Relaxed structures: amorphous Ge19S71Te10

A learned potential made each cell by melting and quenching, and DFT then relaxed it at 0 K.

A cell of the glass, with its volume free (Ge19S71Te10), relaxed in r2SCAN+rVV10:
100
Lattice="14.1901 0 0 0 14.1901 0 0 0 14.1901" pbc="T T T"
S 8.534 3.422 0.136
S 2.52 0.883 0.156
Ge 1.47 2.83 0.356
S 7.753 11.67 0.459
S 2.906 11.655 0.715
Te 11.198 13.579 0.835
S 1.224 6.978 0.991
S 5.892 5.663 1.24
S 6.466 10.216 1.232
S 13.694 2.551 1.411
S 13.377 4.532 1.837
Ge 2.24 8.758 1.807
S 5.235 13.574 1.849
S 2.766 3.788 1.885
S 9.623 5.647 1.996
Ge 4.677 11.245 2.137
S 10.382 1.223 2.162
Ge 1.244 5.297 2.446
S 8.359 1.104 2.463
S 11.97 12.119 2.589
S 8.853 8.62 2.659
S 4.227 8.823 2.67
Ge 7.503 5.743 2.802
S 10.379 7.316 2.977
S 0.828 9.836 3.249
Te 14.039 13.13 3.305
S 13.636 8.424 3.762
S 7.429 7.726 3.858
S 8.309 11.933 3.903
Ge 4.666 13.775 3.955
S 2.785 0.817 4.232
S 6.74 4.155 4.197
S 4.332 11.6 4.348
Ge 8.137 14.098 4.338
S 13.008 0.781 4.459
S 1.875 5.6 4.559
S 6.194 0.553 5.247
S 8.393 3.628 5.288
Ge 0.589 7.259 5.311
S 9.942 9.45 5.97
Ge 8.796 11.35 6.004
S 9.503 0.429 6.079
Ge 2.795 1.381 6.397
S 1.847 8.677 6.488
S 10.394 12.831 6.571
S 4.224 3.095 6.7
S 13.239 6.357 6.702
Te 13.405 0.515 6.798
S 0.828 2.287 6.945
Te 2.47 11.874 6.933
S 9.916 5.974 6.997
S 6.766 11.401 7.002
S 8.399 4.569 7.093
S 6.725 8.083 7.25
Te 3.516 7.252 7.409
Ge 8.965 7.972 7.361
S 12.494 8.073 7.479
S 3.583 13.871 7.65
S 6.733 9.85 8.335
S 7.183 0.99 8.517
S 2.045 5.645 8.549
S 0.609 11.861 8.494
Ge 3.562 4.02 8.625
S 5.412 5.058 9.358
S 8.92 0.374 9.505
S 9.319 8.647 9.516
S 5.718 1.354 9.874
S 2.807 2.432 9.994
Te 13.085 4.339 9.955
S 1.067 8.436 10.039
Te 12.656 8.518 10.059
S 10.513 7.26 10.351
Te 1.631 10.706 10.367
S 6.223 12.23 10.514
Ge 6.153 3.417 10.68
S 8.361 3.669 10.71
Ge 0.944 3.125 11.046
Ge 8.06 13.332 11.154
S 2.957 13.397 11.18
S 14.162 1.15 11.513
S 13.797 11.669 11.597
S 9.724 11.873 11.603
S 6.824 9.398 11.974
S 11.013 1.85 12.314
S 7.657 6.326 12.321
Ge 8.844 2.294 12.421
Te 11.828 4.135 12.359
Te 4.74 12.243 12.448
S 12.942 8.068 12.579
S 5.234 3.527 12.713
Ge 1.449 14.155 12.654
S 7.638 0.48 12.894
S 1.506 4.291 12.864
Ge 8.572 10.477 12.91
S 11.825 9.561 13.3
S 6.769 7.928 13.385
S 0.194 12.39 13.373
Ge 6.857 4.724 13.667
S 9.928 8.837 13.728
S 2.397 9.86 14.038

A cell of the glass, with its volume free (Ge19S71Te10), relaxed in r2SCAN+rVV10:
100
Lattice="14.1254 0 0 0 14.1254 0 0 0 14.1254" pbc="T T T"
Ge 0.29 2.257 0.117
S 3.812 5.336 0.244
Ge 11.066 2.884 0.622
S 0.869 0.161 0.8
S 7.13 0.45 0.919
S 10.846 0.705 1.113
Ge 6.717 7.204 1.173
S 8.584 8.441 1.304
S 13.427 7.787 1.724
Ge 8.568 4.303 1.947
S 4.803 7.984 2.042
S 3.859 2.19 2.096
S 0.437 3.2 2.138
Ge 8.919 0.766 2.222
S 6.585 5.22 2.209
S 6.84 11.11 2.197
Ge 1.767 1.414 2.425
S 11.683 4.157 2.407
S 10.276 5.66 2.416
S 4.32 12.956 2.723
Te 1.09 6.664 2.822
S 8.251 9.755 2.841
S 3.334 11.209 2.981
Ge 5.192 9.898 3.104
S 12.442 12.167 3.142
S 8.457 2.61 3.392
S 3.68 3.578 3.601
S 8.944 13.356 3.855
S 2.197 8.47 4.07
S 12.07 1.297 4.414
Ge 11.12 13.368 4.372
S 1.739 0.661 4.53
Te 11.185 8.252 4.778
S 4.835 13.135 4.794
S 5.423 0.888 5.136
S 13.33 9.141 5.074
Ge 3.431 1.989 5.188
S 5.62 9.819 5.303
S 10.982 2.677 5.472
S 7.902 6.813 5.468
Te 13.495 11.586 5.586
S 4.452 6.218 5.752
Ge 6 7.776 6.075
Te 2.467 7.495 6.233
S 13.864 3.957 6.383
S 11.353 12.288 6.372
S 11.095 6.748 6.68
S 12.068 3.252 7.111
S 3.049 2.81 7.221
Ge 9.047 7.32 7.348
S 0.159 0.296 7.415
Ge 0.881 2.418 7.543
S 9.123 9.551 7.688
Te 8.267 2.729 8.032
S 0.053 11.122 8.037
Te 4.038 11.655 8.072
S 6.116 3.647 8.282
S 5.865 8.134 8.296
S 13.953 7.898 8.355
S 6.402 11.917 8.376
S 12.952 9.656 8.714
Ge 7.213 9.851 8.791
S 8.308 6.13 9.146
S 9.491 4.508 9.298
Ge 13.417 0.741 9.437
S 11.212 1.156 9.374
S 0.433 2.652 9.726
S 9.863 12.029 9.855
S 4.527 0.89 10.213
Ge 5.202 3.035 10.247
S 3.398 4.41 10.208
S 3.23 11.667 10.333
Te 0.808 7.188 10.433
Te 3.529 9.265 10.522
S 11.332 6.737 10.556
S 4.435 6.116 10.723
S 13.65 13.099 10.826
S 13.004 5.655 10.903
Ge 10.487 13.875 10.941
S 7.47 9.553 11.026
Ge 9.283 10.72 11.572
S 8.858 0.961 11.841
S 4.585 0.262 12.178
S 6.275 3.452 12.157
S 10.529 7.534 12.276
S 11.049 9.505 12.346
S 5.881 12.812 12.25
S 12.253 13.481 12.293
Ge 5.281 5.404 12.672
S 1.851 2.886 12.795
S 3.451 9.101 12.988
S 12.586 2.852 13.125
S 6.84 6.929 13.09
Ge 7.797 13.6 13.143
Te 1.691 5.244 13.261
Te 0.064 10.398 13.35
S 9.058 11.81 13.535
S 2.494 10.713 13.681
S 13.964 8.09 13.862
S 9.125 3.662 14

A cell of the glass, with its volume free (Ge19S71Te10), relaxed in r2SCAN+rVV10:
100
Lattice="13.9615 0 0 0 13.9615 0 0 0 13.9615" pbc="T T T"
S 12.788 1.362 0.331
Ge 11.614 8.391 0.277
S 5.272 10.708 0.258
Te 7.443 4.932 0.449
S 10.494 6.428 0.367
S 2.02 13.423 0.479
S 12.453 11.807 0.615
S 13.514 4.824 1
Te 8.17 8.364 1.043
S 2.319 2.653 1.064
S 10.137 9.849 1.114
S 3.803 5.617 1.211
S 13.616 8.206 1.23
S 3.781 7.664 1.298
Ge 0.107 2.722 1.512
S 6.771 10.371 1.622
S 10.351 3.27 1.761
Ge 11.492 5.143 1.961
S 1.289 11.304 2.623
Ge 13.102 11.853 2.759
S 8.146 1.126 2.937
Te 5.748 1.57 2.876
S 7.037 4.648 3.099
S 5.126 13.238 3.182
Ge 8.7 3.248 3.32
S 4.506 7.96 3.298
S 12.267 13.862 3.356
S 3.963 9.854 3.596
S 13.899 2.544 3.768
S 11.74 6.179 3.934
Te 1.295 4.542 4.05
S 12.05 10.367 4.002
S 1.144 7.748 4.107
Ge 1.773 9.899 4.302
S 3.517 3.142 4.413
S 9.055 11.761 4.845
S 9.6 3.284 5.358
Ge 5.086 13.005 5.425
S 12.312 13.721 5.421
Ge 11.178 11.789 5.522
Ge 10.395 5.343 5.595
S 9.156 8.63 5.551
S 5.755 10.918 5.912
S 8.621 6.712 5.968
S 0.763 10.911 6.029
S 3.077 13.696 6.132
S 3.911 3.066 6.335
S 0.957 4.923 6.342
Ge 0.81 7.23 6.256
S 12.729 8.072 6.466
S 6.726 0.085 6.565
Ge 7.601 11.982 6.554
S 5.236 4.64 6.683
S 11.453 4.914 7.516
S 11.521 10.946 7.532
S 2.369 7.995 7.556
Ge 9.74 9.552 7.578
Te 2.268 11.935 7.552
S 9.926 0.538 7.671
S 5.868 7.78 8.004
Ge 12.056 6.949 8.238
S 8.148 10.895 8.431
Te 12.008 13.95 8.774
Ge 4.991 4.755 8.93
S 8.553 0.955 9.12
S 10.236 8.026 9.116
S 4.963 9.256 9.212
S 12.931 2.165 9.26
S 8.591 2.996 9.265
S 2.792 5.155 9.27
S 6.544 6.372 9.313
S 13.663 6.519 9.694
Ge 1.569 8.018 9.801
S 0.458 10.059 9.789
S 3.558 1.977 9.926
S 5.443 2.783 9.964
S 3.769 8.394 10.565
S 4.674 12.222 10.568
S 2.755 12.961 10.757
Te 2.294 3.659 11.092
S 12.541 2.391 11.275
Ge 1.266 11.377 11.387
Te 9.845 11.979 11.381
Ge 9.116 3.267 11.451
S 13.634 12.996 11.599
S 11.268 3.947 11.66
S 7.897 5.065 11.839
S 7.759 10.741 11.891
S 5.798 13.276 11.893
S 1.588 7.002 12.15
Te 7.971 8.417 12.198
S 12.293 8.905 12.185
S 8.266 1.568 12.653
Ge 0.372 8.548 13.073
S 1.742 10.35 13.261
Te 9.842 13.816 13.361
S 2.462 1.246 13.539
S 5.041 4.948 13.726
S 5.212 12.705 13.804
Ge 13.83 13.377 13.788

A cell of the glass, with its volume free (Ge19S71Te10), relaxed in r2SCAN+rVV10:
100
Lattice="14.2652 0 0 0 14.2652 0 0 0 14.2652" pbc="T T T"
S 2.777 1.719 0.255
S 5.263 7.222 0.545
S 13.387 9.667 0.619
Te 11.337 5.274 0.655
Te 6.389 13.104 0.75
Ge 5.514 9.411 0.964
S 11.937 1.455 1.069
S 10.689 12.136 1.076
S 1.725 7.711 1.299
S 3.546 10.417 1.423
S 8.543 2.324 1.538
S 14.012 7.971 1.697
S 5.313 3.882 2.008
Ge 11.719 10.361 1.977
S 13.259 0.285 2.13
S 8.23 5.944 2.339
S 10.389 8.597 2.397
Ge 6.311 7.084 2.54
S 2.818 8.899 2.582
Ge 10.445 1.997 2.688
Ge 7.439 3.873 2.697
S 6.736 9.257 2.825
Ge 11.657 13.153 2.834
S 7.035 13.374 2.976
S 2.644 13.443 3.131
S 1.428 11.875 3.55
S 10.803 3.925 3.741
S 12.373 11.328 3.891
S 10.324 0.222 4.056
S 11.336 7.858 4.06
Ge 5.03 4.471 4.166
S 4.976 6.676 4.265
S 2.213 0.624 4.554
Te 5.375 12.614 4.706
S 7.018 3.651 4.882
Te 4.488 1.365 5.13
S 9.158 10.568 5.079
S 3.395 3.624 5.317
S 2.127 11.056 5.331
S 13.04 1.822 5.683
Ge 9.969 8.582 5.692
Ge 11.381 3.348 5.837
S 8.441 6.975 5.877
S 14.198 4.742 5.979
S 0.417 10.979 6.503
S 6.968 13.022 6.463
S 13.918 12.867 6.554
S 9.432 2.792 6.714
S 0.212 2.876 6.754
S 12.326 5.154 6.765
Ge 7.866 10.993 6.84
S 6.121 9.631 7.011
Ge 7.117 7.685 7.536
S 11.297 8.663 7.467
S 5.8 5.904 7.647
Te 2.696 0.045 7.833
S 0.269 13.898 8.191
S 3.492 8.419 8.467
S 9.057 11.353 8.7
Ge 9.737 2.767 8.915
S 0.546 6.678 8.919
Te 2.191 4.708 8.999
Ge 9.832 9.278 9.04
Ge 4.162 6.383 9.127
S 11.595 1.611 9.201
S 4.427 3.086 9.468
S 8.144 7.901 9.51
S 9.857 4.888 9.612
S 7.753 2.041 9.707
S 7.883 0.008 9.834
S 1.367 11.025 10.022
S 3.116 0.146 10.199
Ge 2.41 9.045 10.304
S 0.786 7.543 10.751
S 11.23 9.139 10.767
S 4.782 11.119 10.876
Ge 2.891 12.339 10.964
S 5.01 6.244 11.22
Ge 11.465 1.192 11.392
Ge 4.389 4.069 11.38
S 13.895 13.413 11.409
Ge 10.768 4.511 11.612
S 13.004 4.507 11.57
S 10.578 13.386 11.584
S 8.571 13.815 11.715
S 4.038 9.446 11.826
S 13.627 1.097 11.994
S 2.268 4.045 12.262
S 10.101 2.549 12.471
Te 10.112 10.298 12.523
S 5.783 3.213 13.01
S 9.835 5.907 13.116
S 13.875 12.263 13.144
Te 4.855 1.026 13.278
S 2.933 12.459 13.26
Te 8.263 8.445 13.42
Te 13.536 5.938 13.49
S 6.702 10.378 13.604
S 2.743 3.696 14.246
S 1.153 13.071 14.153

A cell of the glass, with its volume free (Ge19S71Te10), relaxed in r2SCAN+rVV10:
100
Lattice="14.2273 0 0 0 14.2273 0 0 0 14.2273" pbc="T T T"
S 13.119 3.173 0.067
S 4.134 10.633 0.092
S 6.7 7.989 0.322
S 1.579 0.678 0.361
S 9.484 2.683 0.361
S 5.769 11.842 0.579
S 2.972 4.005 0.726
S 8.647 13.446 0.968
S 12.782 12.393 1.249
S 4.955 13.615 1.171
S 10.13 6.717 1.259
Ge 4.833 8.854 1.255
S 9.31 9.966 1.366
S 12.598 1.758 1.453
S 3.194 7.404 1.728
S 4.334 3.164 1.993
Te 0.621 11.56 2.096
Te 8.543 1.381 2.175
S 5.765 4.593 2.39
Te 0.526 1.373 2.487
S 11.033 9.949 2.578
S 11.769 13.41 2.737
Te 11.824 7.156 2.912
S 12.054 4.665 3.006
S 3.954 13.404 2.953
S 5.538 9.216 3.356
Ge 4.229 7.426 3.713
S 13.941 10.188 3.882
S 1.439 4.701 4.043
S 7.439 13.292 4.049
S 5.31 5.489 4.179
S 10.33 10.331 4.456
Ge 13.513 4.355 4.615
Ge 5.378 13.982 4.608
Ge 11.563 12.234 4.65
S 13.13 2.167 4.931
S 5.565 1.972 4.951
S 9.396 5.966 5.213
S 2.286 1.219 5.314
S 13.61 11.644 5.378
S 2.94 7.782 5.485
S 8.083 7.452 5.604
Te 8.375 3.822 5.851
Ge 2.153 5.724 5.866
S 10.548 13.831 5.865
S 13.057 6.026 6.08
Ge 8.432 13.153 6.084
S 4.694 12.76 6.336
Ge 3.85 2.369 6.373
Ge 0.354 1.332 6.49
S 8.16 11.013 6.656
S 3.656 4.513 7.036
Te 10.578 3.092 7.325
S 0.466 6.182 7.3
S 13.667 13.848 7.317
S 7.701 0.322 7.663
S 7.816 7.563 7.688
S 5.859 7.772 7.883
S 0.752 2.882 8.045
Ge 5.524 13.998 7.989
S 4.405 1.65 8.4
Ge 9.244 10.871 8.606
S 10.611 9.086 8.658
S 14.112 10.252 8.781
Te 10.782 5.248 8.991
S 10.804 12.412 9.075
S 13.4 2.304 9.296
Te 5.591 10.666 9.445
Ge 12.037 10.587 9.491
S 5.038 12.973 9.893
S 7.4 3.7 10.039
S 7.807 10.678 10.315
Te 4.566 6.866 10.407
Te 0.401 13.685 10.422
S 13.672 3.719 10.744
Ge 9.501 3.947 10.783
Ge 0.332 10.293 10.995
S 10.451 1.942 11.155
S 6.791 7.139 11.346
S 4.243 2.745 11.518
S 1.7 11.932 11.553
S 1.17 3.102 11.691
S 12.445 10.529 11.691
S 1.238 8.407 11.796
Ge 6.436 2.838 11.859
S 10.054 6.997 11.871
S 13.907 7.088 11.897
S 13.199 0.116 12.228
S 7.131 0.787 12.377
S 3.455 6.3 12.507
S 6.78 8.703 12.627
S 9.672 5.119 12.695
Ge 9.248 1.253 12.876
Ge 4.246 4.325 13.123
Ge 0.183 1.734 13.187
S 6.431 4.263 13.582
Ge 11.07 7.761 13.738
S 13.254 7.139 13.846
S 10.095 13.6 13.797
S 10.385 9.964 13.885

A cell of the glass, with its volume free (Ge19S71Te10), relaxed in r2SCAN+rVV10:
100
Lattice="14.1191 0 0 0 14.1191 0 0 0 14.1191" pbc="T T T"
Ge 2.02 8.405 0.1
S 10.858 2.331 0.326
Ge 12.771 7.972 0.3
S 7.17 8.546 0.303
Ge 5.199 7.483 0.362
Ge 14.092 1.581 0.603
S 3.477 2.535 0.726
S 10.764 8.812 0.823
Te 4.617 13.148 0.909
S 12.419 5.892 1.023
S 1.181 13.86 1.018
S 9.009 5.459 1.296
S 8.297 11.547 1.341
S 3.749 8.792 1.446
S 0.316 8.974 1.409
S 9.347 13.3 1.379
S 4.803 1.364 1.691
S 5.444 5.661 1.663
Ge 10.614 6.875 1.933
S 12.57 11.564 1.987
S 13.851 3.082 2.265
S 7.52 8.514 2.337
Ge 7.381 6.291 2.545
Ge 0.168 12.795 2.72
Ge 10.944 12.817 2.873
Te 6.524 11.9 3.195
S 11.782 0.713 3.35
S 1.872 11.699 3.655
S 10.89 3.969 3.884
S 14.027 6.196 3.885
Te 1.145 2.529 4.119
S 2.629 4.526 4.076
S 10.723 7.509 4.098
S 7.543 2.473 4.165
S 13.437 0 4.325
S 4.433 3.737 4.381
Ge 11.967 5.761 4.747
S 7.516 5.923 4.733
Ge 8.867 4.147 4.866
S 10.434 12.1 4.943
S 8.638 0.938 4.973
Te 8.445 10.794 4.976
S 5.125 13.138 5.19
Te 0.935 7.353 5.69
S 13.732 9.406 5.678
Ge 1.207 10.964 5.705
S 3.135 9.977 6.296
S 6.401 12.81 6.641
S 12.174 1.689 6.766
Te 4.491 2.881 6.758
S 12.254 5.216 6.909
S 0.372 12.654 6.914
Ge 8.884 1.689 7.091
S 8.975 3.905 7.089
S 4.198 6.734 7.283
S 6.252 10.885 7.454
S 10.744 0.596 7.732
Te 2.396 4.21 7.786
S 7.234 7.491 8.033
S 1.089 1.986 8.141
S 11.122 6.439 8.098
Ge 4.114 10.867 8.118
S 7.081 1.108 8.336
S 13.27 2.356 8.464
S 5.599 6.232 8.56
S 3.427 12.851 8.844
Ge 1.285 12.25 8.918
S 12.418 7.57 9.194
S 0.823 10.074 9.227
S 6.854 2.759 9.543
S 8.403 7.584 9.676
S 4.44 9.555 9.873
S 12.489 12.919 10.017
S 1.927 7.051 10.226
Te 8.605 11.215 10.476
S 0.271 13.465 10.512
Ge 2.367 9.198 10.58
S 10.436 3.943 10.818
S 13.994 4.675 10.817
S 12.129 11.065 10.921
S 7.696 9.04 10.974
Te 3.654 3.676 11.163
Ge 12.56 6.42 11.162
S 9.319 0.723 11.353
S 5.638 0.141 11.542
Ge 7.259 1.639 11.455
S 13.437 2.949 11.766
S 10.531 5.744 11.813
Ge 3.028 6.07 11.913
S 10.46 11.363 12.043
S 4.959 7.176 12.282
S 13.225 8.242 12.273
Ge 9.77 2.592 12.5
S 2.206 10.004 12.645
S 1.002 2.475 12.923
S 7.674 3.13 13.084
Te 6.659 12.77 13.231
S 4.622 3.532 13.397
S 1.841 6.208 13.809
S 12.119 0.771 13.965
